Relaxed structures: Fm-3m Rb2PbCl6(110) on Pm-3m BaSnO3(110)

1 cell of Rb2PbCl6(110) on 3 of BaSnO3(110), with [1-10] along [1-11]; the film is strained by −0.4% and −0.4% in the plane and +0.5% along its normal. The learned potential PET-MAD placed the film on the substrate, for up to three pairs of terminations. DFT then relaxed up to 6 Å on each side of the interface, with the rest of the substrate held and the rest of the film rigid, and the same atoms of each slab alone.

The interface (21 Ba, 42 Cl, 63 O, 7 Pb, 14 Rb and 21 Sn atoms), relaxed in r2SCAN+rVV10:
168
Lattice="4.1233 5.8312 0 -8.2465 5.8312 0 0 0 60.48" pbc="T T F"
O -6.184 4.471 7.266
O -2.061 4.47 7.266
O 2.063 4.471 7.266
Ba -4.122 5.684 8.274
Ba 0.001 5.684 8.274
Ba -4.122 11.515 8.274
O 0.001 2.621 8.418
O -4.122 8.452 8.418
O 0.001 8.452 8.418
Sn -2.06 2.974 8.515
Sn 2.063 2.974 8.515
Sn -2.06 8.805 8.515
O -6.185 7.136 9.714
O -2.061 7.136 9.714
O 2.062 7.136 9.714
O -2.065 4.23 10.086
O 2.058 4.23 10.086
O -2.065 10.061 10.086
O -0.001 0.017 11.345
Sn -6.185 5.826 11.349
O -4.124 5.848 11.345
Sn -2.062 5.826 11.349
O -0.001 5.848 11.345
Sn 2.061 5.826 11.349
Ba -0.002 2.889 11.396
Ba -4.126 8.72 11.396
Ba -0.003 8.72 11.396
O -2.062 1.458 12.818
O -6.185 4.373 12.818
O -2.062 4.373 12.818
O 2.062 4.373 12.818
O -6.185 7.289 12.818
O -2.062 7.289 12.818
Ba 0 0 14.276
O -4.123 2.916 14.276
Sn -2.062 2.916 14.276
O 0 2.916 14.276
Sn 2.062 2.916 14.276
Ba -4.123 5.831 14.276
Ba 0 5.831 14.276
O -4.123 8.747 14.276
Sn -2.062 8.747 14.276
O -2.062 1.458 15.734
O -6.185 4.373 15.734
O -2.062 4.373 15.734
O 2.062 4.373 15.734
O -6.185 7.289 15.734
O -2.062 7.289 15.734
O 0 0 17.192
Ba -4.123 2.916 17.192
Ba 0 2.916 17.192
Sn -6.185 5.831 17.192
O -4.123 5.831 17.192
Sn -2.062 5.831 17.192
O 0 5.831 17.192
Sn 2.062 5.831 17.192
Ba -4.123 8.747 17.192
O -2.062 1.458 18.649
O -6.185 4.373 18.649
O -2.062 4.373 18.649
O 2.062 4.373 18.649
O -6.185 7.289 18.649
O -2.062 7.289 18.649
Ba 0 0 20.107
O -4.123 2.916 20.107
Sn -2.062 2.916 20.107
O 0 2.916 20.107
Sn 2.062 2.916 20.107
Ba -4.123 5.831 20.107
Ba 0 5.831 20.107
O -4.123 8.747 20.107
Sn -2.062 8.747 20.107
O -2.062 1.458 21.565
O -6.185 4.373 21.565
O -2.062 4.373 21.565
O 2.062 4.373 21.565
O -6.185 7.289 21.565
O -2.062 7.289 21.565
Ba -0.02 2.913 23.035
Sn -6.191 5.824 23.003
Sn -2.058 5.822 23.034
O 0.011 5.837 23.038
Sn 2.059 5.847 23.05
O 4.108 5.82 23
O -4.124 5.872 23.031
Ba -4.127 8.739 22.969
Ba 0.017 8.723 23.029
O -2.081 4.269 24.339
O -2.064 10.107 24.312
O 2.073 4.405 24.527
O -6.284 7.193 24.544
O -2.003 1.425 24.592
O -2.004 7.134 24.651
O -4.142 8.482 25.679
O 0.067 2.924 25.927
Ba -4.148 5.718 25.935
O -0.034 8.584 25.899
Sn -6.151 8.728 25.88
Sn -2.096 8.784 25.861
Ba -4.102 11.61 25.946
Sn -2.072 2.985 25.959
Ba -0.066 5.751 26.105
O -2.132 4.555 27.131
O -2.15 10.23 27.143
O 2.569 4.157 27.445
Cl 2.013 7.218 27.948
Cl -6.288 7.099 28.025
Cl -2.832 7.433 28.445
Pb -4.828 9.124 29.148
Rb -4.239 4.088 29.17
Rb -0.288 1.864 30.431
Cl 1.523 4.607 30.356
Cl -3.17 10.46 30.484
Cl -5.098 7.486 31.116
Cl -1.832 4.788 31.632
Cl 0.23 7.655 31.66
Pb -2.939 3.381 33.418
Cl -5.003 4.821 33.441
Rb -2.838 7.739 33.476
Cl -0.842 1.898 33.585
Rb 1.182 4.858 33.603
Cl -1.889 4.831 35.223
Cl -6.019 7.743 35.237
Cl 0.169 7.743 35.224
Cl -3.948 10.657 35.235
Rb -0.864 1.917 37.034
Rb -4.982 4.83 37.034
Cl 1.2 4.841 37.032
Cl -2.921 7.738 37.033
Pb -4.985 9.203 37.032
Cl -1.886 4.826 38.839
Cl -6.016 7.743 38.828
Cl 0.166 7.743 38.841
Cl -3.951 10.662 38.826
Cl -0.859 1.907 40.637
Pb -2.924 3.371 40.636
Cl -4.985 4.841 40.635
Rb 1.203 4.83 40.638
Rb -2.925 7.748 40.637
Cl -1.889 4.831 42.43
Cl -6.019 7.743 42.444
Cl 0.169 7.743 42.431
Cl -3.948 10.657 42.443
Rb -0.864 1.917 44.241
Rb -4.982 4.83 44.242
Cl 1.2 4.841 44.239
Cl -2.921 7.738 44.241
Pb -4.985 9.203 44.239
Cl -1.886 4.826 46.046
Cl -6.016 7.743 46.035
Cl 0.166 7.743 46.048
Cl -3.951 10.662 46.034
Cl -0.855 1.904 47.819
Pb -2.922 3.371 47.84
Cl -4.989 4.84 47.82
Rb 1.222 4.815 47.84
Rb -2.944 7.76 47.843
Cl -5.99 7.778 49.632
Cl -3.973 10.618 49.629
Cl -1.901 4.809 49.675
Cl 0.182 7.763 49.676
Rb -0.706 1.801 51.229
Rb -5.139 4.941 51.24
Cl 1.189 4.839 51.418
Cl -2.911 7.732 51.427
Pb -4.984 9.201 51.525
Cl -6.066 7.672 53.181
Cl -3.905 10.738 53.177

The strained slab of Fm-3m Rb2PbCl6(110) alone (42 Cl, 7 Pb and 14 Rb atoms), relaxed in r2SCAN+rVV10:
63
Lattice="4.1233 5.8312 0 -8.2465 5.8312 0 0 0 38.4" pbc="T T F"
Cl -6.08 7.66 6.661
Cl -3.902 10.738 6.661
Pb -4.989 9.198 8.309
Cl 1.186 4.834 8.437
Cl -2.918 7.731 8.432
Rb -0.707 1.795 8.605
Rb -5.149 4.939 8.6
Cl -1.905 4.809 10.174
Cl -5.996 7.774 10.215
Cl 0.173 7.755 10.175
Cl -3.98 10.62 10.214
Cl -0.861 1.903 12.021
Pb -2.927 3.367 11.995
Cl -4.993 4.831 12.02
Rb 1.221 4.808 11.986
Rb -2.952 7.759 11.984
Cl -1.894 4.827 13.786
Cl -6.025 7.739 13.8
Cl 0.163 7.739 13.787
Cl -3.953 10.654 13.799
Rb -0.869 1.913 15.597
Rb -4.987 4.826 15.598
Cl 1.195 4.838 15.595
Cl -2.926 7.735 15.597
Pb -4.991 9.199 15.595
Cl -1.891 4.823 17.402
Cl -6.022 7.739 17.391
Cl 0.16 7.739 17.404
Cl -3.956 10.658 17.39
Cl -0.864 1.904 19.2
Pb -2.929 3.368 19.199
Cl -4.99 4.838 19.198
Rb 1.197 4.826 19.201
Rb -2.931 7.745 19.201
Cl -1.894 4.827 20.993
Cl -6.025 7.739 21.008
Cl 0.163 7.739 20.994
Cl -3.953 10.654 21.006
Rb -0.869 1.913 22.804
Rb -4.987 4.826 22.805
Cl 1.195 4.838 22.802
Cl -2.926 7.735 22.804
Pb -4.991 9.199 22.802
Cl -1.891 4.823 24.61
Cl -6.022 7.739 24.598
Cl 0.16 7.739 24.611
Cl -3.956 10.658 24.597
Cl -0.861 1.9 26.382
Pb -2.928 3.367 26.403
Cl -4.994 4.836 26.383
Rb 1.216 4.811 26.403
Rb -2.949 7.757 26.406
Cl -1.907 4.805 28.238
Cl -5.995 7.774 28.195
Cl 0.177 7.759 28.239
Cl -3.978 10.615 28.192
Rb -0.711 1.797 29.793
Rb -5.145 4.937 29.803
Cl 1.184 4.836 29.981
Cl -2.916 7.729 29.99
Pb -4.989 9.198 30.088
Cl -6.072 7.668 31.744
Cl -3.911 10.735 31.74
